Relaxed surfaces of Cu5Na3O6Li2F2 (P21/m)

Miller indices refer to the conventional cell with roughly a = 6.0 Å, b = 2.9 Å, c = 23.6 Å, beta = 87.9°. A slab's termination, or an adsorbate's site, needn't be the most stable one. Unless it was free, the lattice is the bulk crystal's, which may come from another functional.

A (001) slab (20 Cu, 8 F, 8 Li, 12 Na and 24 O atoms), relaxed in r2SCAN:
72
Lattice="2.8462 0 0 0 11.8984 0 0 0 36.605" pbc="T T F"
F 0.712 0.277 7.411
F 0.712 6.226 7.411
Na 2.135 1.916 7.499
Na 2.135 7.866 7.499
F 0.712 3.569 7.719
Li 2.135 4.956 7.749
F 0.712 9.518 7.719
Li 2.135 10.905 7.749
Li 0.712 3.477 9.611
Li 0.712 9.426 9.611
Cu 0.712 0.489 9.903
O 2.135 1.87 9.917
O 2.135 5.057 9.882
Cu 0.712 6.439 9.903
O 2.135 7.819 9.917
O 2.135 11.006 9.883
Cu 2.135 4.932 11.721
Cu 2.135 10.882 11.721
Cu 2.135 1.98 11.76
Cu 2.135 7.929 11.76
O 2.135 4.759 13.545
O 2.135 10.708 13.545
O 2.135 2.153 13.597
Cu 0.712 3.458 13.616
O 2.135 8.102 13.597
Cu 0.712 9.407 13.616
Na 0.712 0.467 14.253
Na 0.712 6.416 14.253
O 0.712 0.357 16.54
O 0.712 6.306 16.54
Cu 2.135 5.128 16.851
Cu 2.135 11.077 16.851
Na 2.135 2.127 17.081
Na 2.135 8.077 17.081
O 0.712 3.96 17.162
O 0.712 9.909 17.162
O 2.135 1.99 19.443
O 2.135 7.939 19.443
Na 0.712 3.822 19.524
Na 0.712 9.771 19.524
Cu 0.712 0.821 19.754
Cu 0.712 6.77 19.754
O 2.135 5.592 20.065
O 2.135 11.541 20.065
Na 2.135 5.482 22.352
Na 2.135 11.431 22.352
Cu 2.135 2.491 22.989
O 0.712 3.796 23.008
Cu 2.135 8.44 22.989
O 0.712 9.746 23.008
O 0.712 1.191 23.06
O 0.712 7.14 23.06
Cu 0.712 3.97 24.845
Cu 0.712 9.919 24.845
Cu 0.712 1.017 24.884
Cu 0.712 6.966 24.884
O 0.712 0.892 26.722
O 0.712 4.08 26.688
Cu 2.135 5.46 26.702
O 0.712 6.842 26.722
O 0.712 10.029 26.688
Cu 2.135 11.409 26.702
Li 2.135 2.472 26.994
Li 2.135 8.422 26.994
Li 0.712 0.993 28.856
F 2.135 2.38 28.886
Li 0.712 6.943 28.856
F 2.135 8.329 28.886
Na 0.712 4.033 29.106
Na 0.712 9.982 29.106
F 2.135 5.672 29.194
F 2.135 11.621 29.194
